Relaxed structures from a DFT study of Te on As's site at the As core of the 90° Shockley partial in GaAs (F-43m)

They can include metastable forms and reference structures, such as a clean host or a free molecule. Learned potentials proposed many of the starting structures, and made any amorphous part.

The defect in the dipole's cell (As287Ga288Te, charge -1), relaxed in r2SCAN:
576
Lattice="19.6274 -19.6999 0.0151 21.968 19.6999 -0.0305 0 0 16.0337" pbc="T T T"
Ga 22.72 -15.996 0.01
As 22.623 -13.538 0.009
Ga 17.999 -12.711 0.011
As 10.975 -10.263 0.017
As 17.967 -10.251 0.009
As 24.879 -10.235 0.004
Ga 20.287 -9.436 0.009
As 20.32 -6.978 0.012
As 27.203 -6.99 0.008
Ga 22.636 -6.155 0.011
Ga 29.513 -6.218 0.029
Ga 8.597 -6.116 0.015
Ga 15.7 -6.143 0.002
As 8.505 -3.659 0.016
As 15.828 -3.687 -0.001
As 22.745 -3.697 0.015
Ga 3.814 -2.865 0.012
Ga 18.187 -2.872 0.006
Ga 25.059 -2.869 0.019
As 18.524 -0.427 0.006
As 25.331 -0.415 0.01
Ga 1.122 0.417 0.022
Ga 20.841 0.422 -0.004
Ga 27.628 0.447 0.029
As 35.446 2.823 0
As 21.134 2.87 0.004
As 28.124 2.861 0.01
As 14.358 2.999 -0.007
Ga 16.64 3.748 0.003
Ga 23.464 3.709 0.009
Ga 37.752 3.71 -0.016
As 30.59 6.076 0.017
As 16.711 6.182 0.005
As 23.579 6.164 0.003
Ga 32.927 6.941 -0.011
Ga 19.004 6.991 -0.001
Ga 25.909 6.981 0.007
As 12.134 9.415 -0.016
As 19.025 9.437 -0.002
As 25.946 9.441 -0.002
Ga 14.433 10.207 0.018
Ga 21.321 10.266 -0.008
Ga 28.274 10.259 0.004
As 14.411 12.644 0.049
As 21.283 12.719 -0.016
As 28.248 12.724 -0.01
Ga 16.695 13.466 -0.015
Ga 23.585 13.545 -0.016
As 23.479 15.999 -0.026
Ga 18.86 16.797 -0.02
As 29.576 -3.769 0.051
As 3.46 -0.414 0.079
Ga 7.91 0.399 0.058
Ga 30.565 3.573 0.056
Ga 31.886 -3.02 0.172
Ga 13.884 0.618 0.273
As 32.402 -0.626 0.636
Ga 11.642 0.61 1.304
As 34.697 -0.614 1.72
Ga 12.178 -6.051 1.943
As 12.24 -3.569 1.853
As 10.967 2.931 1.897
Ga 8.703 7.011 1.948
As 16.985 -16.816 2.008
Ga 19.287 -15.984 2.015
As 19.17 -13.531 2.012
As 26.045 -13.506 1.991
Ga 14.466 -12.749 2.013
Ga 21.475 -12.714 2.011
As 14.463 -10.265 2.008
As 21.439 -10.259 2.01
As 28.307 -10.259 1.992
Ga 30.619 -9.514 2.005
Ga 9.816 -9.392 2.024
Ga 16.798 -9.436 2.016
Ga 23.741 -9.433 2.012
As 30.614 -7.091 2.016
As 16.836 -6.968 2.022
As 23.768 -6.981 2.013
As 9.829 -6.899 2.014
Ga 19.173 -6.156 2.018
Ga 26.074 -6.175 2.009
As 5.029 -3.668 2.024
As 19.294 -3.696 2.027
As 26.158 -3.719 2.014
Ga 35.108 -3.027 1.988
Ga 21.628 -2.861 2.02
Ga 28.459 -2.924 2.027
Ga 14.682 -2.811 1.983
As 28.727 -0.465 1.981
As 21.905 -0.409 2.027
Ga 17.494 0.407 2.038
Ga 24.231 0.44 2.011
Ga 39.316 0.434 1.983
As 4.237 2.872 2
As 17.713 2.864 2.007
As 24.611 2.881 2.014
Ga 34.151 3.568 1.995
Ga 20.014 3.698 2.013
Ga 26.984 3.696 2.029
Ga 6.49 3.754 1.962
Ga 13.21 3.819 1.97
As 34.094 6.07 1.989
As 13.269 6.237 2.001
As 20.127 6.153 2.005
As 27.076 6.158 2.015
Ga 29.434 6.937 2.028
Ga 15.575 6.98 2.008
Ga 22.434 6.99 2.007
As 15.584 9.414 2.016
As 22.472 9.447 2
As 29.462 9.428 2.007
Ga 17.873 10.238 2.004
Ga 24.786 10.276 2
As 17.839 12.683 1.999
As 24.763 12.735 1.992
Ga 20.122 13.521 1.992
Ga 27.082 13.571 1.997
As 20.018 15.972 1.98
Ga 22.295 16.815 1.979
As 21.991 19.273 1.992
Ga 32.9 -6.306 2.097
Ga 7.348 -2.791 2.063
As 15.205 -0.401 2.063
Ga 4.655 0.424 2.067
As 31.697 2.757 2.112
As 32.86 -3.879 2.201
As 7.038 -0.337 2.204
Ga 31.007 0.376 2.379
As 11.753 -0.361 3.634
Ga 35.71 0.408 3.84
Ga 11.191 -2.75 3.914
As 38.097 -0.429 3.902
Ga 9.855 3.801 3.927
As 9.845 6.232 3.944
As 20.44 -16.823 4.018
Ga 22.731 -15.994 4.022
As 15.674 -13.544 4.012
As 22.618 -13.543 4.016
Ga 17.997 -12.719 4.014
Ga 24.909 -12.722 4.01
As 10.979 -10.262 4.023
As 17.97 -10.26 4.015
As 24.865 -10.275 4.012
Ga 27.161 -9.478 4.002
Ga 13.303 -9.389 4.004
Ga 20.289 -9.442 4.015
As 20.326 -6.984 4.016
As 27.158 -7.045 4.012
As 13.322 -6.9 3.984
Ga 29.468 -6.334 4.014
Ga 22.64 -6.154 4.015
Ga 15.678 -6.111 4.025
Ga 8.675 -6.001 4.025
As 29.456 -3.92 4.007
As 36.243 -3.768 4.01
As 22.755 -3.699 4.016
As 15.772 -3.645 4.037
As 8.702 -3.493 4.031
Ga 3.791 -2.877 4.018
Ga 18.152 -2.852 4.03
Ga 25.068 -2.871 4.015
As 3.457 -0.421 4.022
As 25.329 -0.418 4.008
Ga 1.143 0.423 4.003
Ga 27.639 0.396 3.959
As 28.138 2.829 4.037
As 14.281 2.868 3.96
As 21.141 2.874 4.019
As 35.417 2.852 3.98
As 7.571 2.998 3.992
Ga 16.578 3.677 4.005
Ga 23.47 3.714 4.017
Ga 37.752 3.696 3.972
As 16.683 6.13 4.008
As 23.589 6.174 4.011
Ga 32.936 6.943 4.002
Ga 12.137 7.013 4.006
Ga 18.98 6.959 4.008
Ga 25.918 7.003 4.013
As 12.132 9.438 4.013
As 19.014 9.411 4.004
As 25.967 9.469 4.004
Ga 14.443 10.187 4.029
Ga 21.31 10.251 4.004
Ga 28.301 10.304 4.003
As 21.277 12.705 3.996
As 28.308 12.788 3.995
Ga 16.693 13.483 4.006
Ga 23.576 13.534 3.994
As 23.464 15.987 3.986
Ga 18.858 16.818 3.969
As 18.493 -0.408 4.095
Ga 14.051 0.394 4.051
Ga 20.829 0.425 4.059
Ga 30.567 3.604 4.11
As 30.592 6.094 4.059
As 14.43 12.613 4.058
Ga 31.674 -3.051 4.2
Ga 8.073 0.61 4.291
As 31.15 -0.645 4.701
Ga 10.309 0.6 5.329
As 28.876 -0.619 5.799
As 34.808 -0.48 5.878
Ga 39.251 0.417 5.928
As 10.938 2.924 5.909
As 16.957 -16.826 6.012
Ga 19.269 -15.998 6.019
As 19.159 -13.541 6.022
As 26.043 -13.503 6.029
Ga 14.506 -12.704 6.017
Ga 21.467 -12.724 6.022
As 21.431 -10.267 6.022
As 28.309 -10.26 6.006
As 14.484 -10.235 6.005
Ga 30.612 -9.483 6.032
Ga 9.818 -9.392 6.027
Ga 16.815 -9.424 6.017
Ga 23.733 -9.442 6.015
As 30.606 -7.055 6.04
As 16.855 -6.965 6.014
As 23.757 -6.992 6.02
As 9.828 -6.901 6.027
Ga 19.188 -6.153 6.02
Ga 26.063 -6.198 6.019
Ga 12.175 -6.052 6.009
As 26.131 -3.751 6.022
As 5.005 -3.699 6.014
As 19.315 -3.698 6.019
As 12.227 -3.565 6.008
Ga 28.434 -3.023 5.998
Ga 21.65 -2.863 6.024
Ga 35.083 -2.943 5.994
Ga 7.31 -2.811 6.015
As 21.975 -0.415 6.036
Ga 24.293 0.44 6.028
As 4.233 2.878 6.016
As 17.689 2.863 6.02
As 24.613 2.886 6.021
Ga 13.229 3.713 5.974
Ga 20.004 3.69 6.018
Ga 26.972 3.702 6.012
Ga 34.233 3.684 6.022
Ga 6.497 3.757 6.021
As 20.119 6.148 6.016
As 13.256 6.161 5.995
As 27.073 6.165 6.017
As 34.153 6.15 6.002
Ga 15.557 6.947 6.013
Ga 8.708 7.002 5.966
Ga 22.43 6.981 6.013
Ga 29.418 6.979 6.034
As 15.582 9.383 6.024
As 22.468 9.438 6.009
As 29.455 9.455 6.014
Ga 17.871 10.221 6.007
Ga 24.782 10.265 6.007
As 17.844 12.666 5.999
As 24.753 12.721 5.999
Ga 20.12 13.53 5.995
Ga 27.07 13.547 5.994
As 20.012 15.987 5.98
Ga 22.292 16.827 5.985
As 21.982 19.287 5.964
Ga 32.906 -6.3 6.067
As 32.874 -3.871 6.123
Ga 14.637 -2.781 6.064
As 6.756 -0.402 6.097
Ga 4.479 0.415 6.058
Ga 17.309 0.419 6.091
As 31.906 2.817 6.114
As 14.919 -0.331 6.207
Ga 32.57 0.426 6.356
As 10.2 -0.387 7.639
Ga 10.815 -2.774 7.915
Ga 27.899 0.421 7.943
Ga 35.917 0.368 7.874
Ga 9.87 3.772 7.929
As 20.428 -16.825 8.027
Ga 22.719 -15.996 8.029
As 15.677 -13.536 8.025
As 22.622 -13.538 8.027
Ga 17.998 -12.712 8.029
Ga 24.904 -12.678 8.02
As 10.982 -10.251 8.034
As 17.969 -10.251 8.027
As 24.878 -10.234 8.021
Ga 13.315 -9.415 8.014
Ga 20.29 -9.434 8.027
Ga 27.183 -9.434 8.01
As 20.327 -6.975 8.029
As 27.204 -6.988 8.023
As 13.356 -6.942 7.992
Ga 29.51 -6.2 8.042
Ga 8.597 -6.115 8.034
Ga 15.705 -6.139 8.021
Ga 22.646 -6.15 8.028
As 36.234 -3.791 7.984
As 8.505 -3.659 8.035
As 15.832 -3.683 8.018
As 22.769 -3.69 8.03
As 29.567 -3.747 8.036
Ga 3.813 -2.864 8.029
Ga 18.192 -2.868 8.028
Ga 25.091 -2.859 8.026
As 18.533 -0.424 8.03
As 25.502 -0.416 7.963
As 38.228 -0.437 7.964
Ga 1.113 0.416 8.036
Ga 20.856 0.421 8.023
As 35.44 2.815 8.004
As 7.627 2.879 8.002
As 21.138 2.871 8.023
As 28.185 2.864 7.988
As 14.356 3 8.012
Ga 23.469 3.709 8.023
Ga 37.748 3.702 8
Ga 16.637 3.751 8.023
As 30.599 6.116 8.026
As 9.839 6.206 7.966
As 16.709 6.184 8.024
As 23.581 6.165 8.021
Ga 12.136 6.983 7.997
Ga 19.001 6.994 8.019
Ga 25.91 6.982 8.021
Ga 32.941 6.958 8.01
As 12.131 9.413 8.01
As 19.023 9.44 8.018
As 25.946 9.442 8.015
Ga 14.438 10.182 8.024
Ga 21.319 10.269 8.011
Ga 28.274 10.262 8.023
As 14.422 12.608 8.043
As 21.282 12.722 8.003
As 28.248 12.727 8.009
Ga 16.692 13.468 7.994
Ga 23.584 13.548 8.003
As 23.477 16.001 7.992
Ga 18.854 16.801 7.985
As 3.454 -0.414 8.094
Ga 7.911 0.398 8.077
Ga 30.591 3.634 8.067
Ga 31.885 -3.027 8.177
Ga 13.88 0.62 8.294
As 32.418 -0.631 8.573
Ga 11.64 0.61 9.324
As 34.709 -0.617 9.748
As 12.241 -3.568 9.871
As 10.966 2.932 9.916
As 16.975 -16.821 10.025
Ga 19.278 -15.987 10.032
As 19.168 -13.533 10.03
As 26.044 -13.504 10.009
Ga 14.467 -12.749 10.031
Ga 21.474 -12.713 10.029
As 14.467 -10.264 10.025
As 21.442 -10.258 10.028
As 28.304 -10.255 10.011
Ga 30.61 -9.498 10.026
Ga 9.819 -9.391 10.044
Ga 16.801 -9.434 10.033
Ga 23.745 -9.428 10.029
As 30.605 -7.072 10.036
As 16.843 -6.965 10.039
As 23.778 -6.975 10.03
As 9.83 -6.898 10.032
Ga 19.181 -6.152 10.035
Ga 26.084 -6.163 10.027
Ga 12.179 -6.05 9.961
As 5.027 -3.669 10.042
As 19.311 -3.691 10.043
As 26.186 -3.707 10.027
Ga 35.099 -3.033 10
Ga 21.651 -2.856 10.033
Ga 28.496 -2.914 10.045
Ga 14.683 -2.81 10
As 28.817 -0.461 10.001
As 21.982 -0.408 10.023
Ga 24.346 0.426 9.987
Ga 39.283 0.425 9.987
As 4.236 2.873 10.017
As 17.713 2.867 10.026
As 24.636 2.876 10.016
Ga 34.143 3.56 10.008
Ga 20.015 3.701 10.027
Ga 27.007 3.68 10.016
Ga 6.489 3.755 9.979
Ga 13.208 3.82 9.989
As 27.088 6.148 10.017
As 34.1 6.068 10.004
As 13.269 6.238 10.021
As 20.126 6.156 10.022
Ga 29.441 6.942 10.047
Ga 8.701 7.014 9.967
Ga 15.574 6.984 10.029
Ga 22.434 6.991 10.023
As 15.582 9.417 10.038
As 22.472 9.448 10.017
As 29.464 9.431 10.025
Ga 17.869 10.245 10.021
Ga 24.786 10.275 10.018
As 17.831 12.691 10.015
As 24.762 12.735 10.01
Ga 20.115 13.527 10.007
Ga 27.08 13.571 10.016
As 20.007 15.977 9.992
Ga 22.285 16.817 9.993
As 21.97 19.274 9.997
Ga 32.911 -6.349 10.078
Ga 7.347 -2.791 10.081
As 15.206 -0.4 10.081
Ga 4.65 0.424 10.083
Ga 17.494 0.41 10.055
As 31.698 2.78 10.093
As 32.882 -3.95 10.162
As 7.034 -0.337 10.221
Ga 31.09 0.382 10.333
As 11.752 -0.362 11.652
Ga 11.19 -2.75 11.931
As 38.108 -0.427 11.935
Ga 35.698 0.373 11.88
Ga 9.855 3.803 11.944
As 20.438 -16.822 12.034
Ga 22.729 -15.991 12.039
As 15.669 -13.554 12.03
As 22.622 -13.538 12.033
Ga 17.992 -12.724 12.032
Ga 24.913 -12.711 12.028
As 10.982 -10.268 12.041
As 17.971 -10.262 12.032
As 24.876 -10.261 12.03
Ga 27.173 -9.45 12.021
Ga 13.303 -9.391 12.021
Ga 20.29 -9.441 12.032
As 20.333 -6.982 12.033
As 27.186 -7.009 12.033
As 13.324 -6.901 12
Ga 29.492 -6.249 12.037
Ga 15.68 -6.111 12.04
Ga 22.648 -6.149 12.032
Ga 8.674 -6.002 12.043
As 29.534 -3.819 12.043
As 36.235 -3.758 12.033
As 22.774 -3.693 12.033
As 8.7 -3.494 12.048
Ga 3.785 -2.876 12.034
Ga 18.159 -2.851 12.04
Ga 25.095 -2.868 12.031
As 3.447 -0.421 12.034
As 25.386 -0.415 12.031
Ga 1.13 0.422 12.012
Ga 20.857 0.421 12.046
Ga 27.69 0.444 11.959
As 35.396 2.828 11.999
As 14.282 2.868 11.976
As 21.149 2.872 12.026
As 7.571 3 12.008
Ga 16.577 3.682 12.022
Ga 23.481 3.707 12.02
Ga 37.729 3.682 11.991
As 16.681 6.136 12.029
As 9.846 6.235 11.962
As 23.594 6.168 12.021
Ga 32.941 6.934 12.02
Ga 12.136 7.02 12.022
Ga 18.979 6.963 12.025
Ga 25.925 6.99 12.021
As 12.131 9.446 12.027
As 19.01 9.415 12.021
As 25.969 9.46 12.017
Ga 21.307 10.253 12.021
Ga 28.302 10.299 12.023
As 21.272 12.708 12.012
As 28.308 12.784 12.013
Ga 16.686 13.495 12.024
Ga 23.572 13.535 12.01
As 23.457 15.988 12
Ga 18.853 16.825 11.988
As 15.777 -3.644 12.051
Ga 31.798 -2.983 12.139
As 32.276 -0.643 12.116
As 18.512 -0.407 12.097
Ga 14.05 0.395 12.067
As 28.146 2.863 12.05
Ga 30.585 3.594 12.118
As 30.597 6.088 12.075
Ga 14.442 10.199 12.051
As 14.424 12.623 12.077
Ga 8.072 0.611 12.307
Ga 10.309 0.601 13.345
Ga 39.265 0.413 13.95
As 10.939 2.924 13.925
As 16.953 -16.829 14.03
Ga 19.264 -15.999 14.036
As 19.16 -13.541 14.039
As 26.045 -13.499 14.045
Ga 14.495 -12.717 14.032
Ga 21.468 -12.721 14.039
As 21.434 -10.264 14.039
As 28.313 -10.252 14.022
As 14.479 -10.245 14.022
Ga 30.614 -9.468 14.044
Ga 9.817 -9.398 14.043
Ga 16.811 -9.43 14.033
Ga 23.737 -9.436 14.032
As 16.852 -6.969 14.029
As 23.763 -6.985 14.039
As 9.828 -6.905 14.044
Ga 19.186 -6.155 14.034
Ga 26.07 -6.184 14.039
Ga 12.174 -6.055 14.024
As 5.002 -3.699 14.029
As 19.313 -3.7 14.031
As 12.228 -3.567 14.023
Ga 21.649 -2.865 14.033
Ga 35.1 -2.919 14.032
Ga 7.307 -2.811 14.03
As 34.893 -0.461 14
As 21.966 -0.417 14.039
Ga 24.277 0.445 14.026
As 4.233 2.879 14.031
As 17.692 2.862 14.032
As 24.608 2.887 14.036
Ga 34.206 3.645 14.041
Ga 13.23 3.714 13.989
Ga 20.009 3.687 14.027
Ga 26.964 3.704 14.04
Ga 6.497 3.759 14.037
As 20.122 6.146 14.028
As 34.143 6.123 14.024
As 13.257 6.163 14.009
As 27.073 6.164 14.034
Ga 8.71 7.008 13.982
Ga 15.555 6.958 14.034
Ga 22.433 6.977 14.025
As 15.577 9.398 14.05
As 22.469 9.435 14.022
As 29.457 9.443 14.033
Ga 17.868 10.225 14.024
Ga 24.783 10.259 14.02
As 17.839 12.67 14.016
As 24.752 12.718 14.012
Ga 20.116 13.532 14.014
Ga 27.068 13.547 14.01
As 20.008 15.987 13.999
Ga 22.289 16.827 14.004
As 21.992 19.287 13.988
As 30.614 -7.037 14.053
Ga 32.911 -6.265 14.093
As 32.881 -3.84 14.139
As 26.143 -3.733 14.053
Ga 28.457 -3.029 14.059
Ga 14.638 -2.782 14.077
Te 29.04 -0.456 14.057
As 6.753 -0.401 14.111
Ga 4.474 0.416 14.07
Ga 17.317 0.418 14.094
As 31.876 2.761 14.13
Ga 29.423 6.962 14.055
As 14.924 -0.332 14.218
Ga 32.534 0.345 14.295
As 10.2 -0.387 15.653
Ga 10.815 -2.775 15.93
Ga 35.992 0.396 15.945
Ga 9.871 3.773 15.944
As 20.43 -16.825 16.042
As 15.678 -13.532 16.041
Ga 24.905 -12.678 16.036
Ga 13.309 -9.423 16.029
Ga 27.183 -9.436 16.026
As 13.352 -6.948 16.007
As 36.241 -3.797 16.014
As 38.277 -0.438 16.008
As 7.628 2.88 16.017
As 9.841 6.207 15.98
Ga 12.139 6.984 16.009
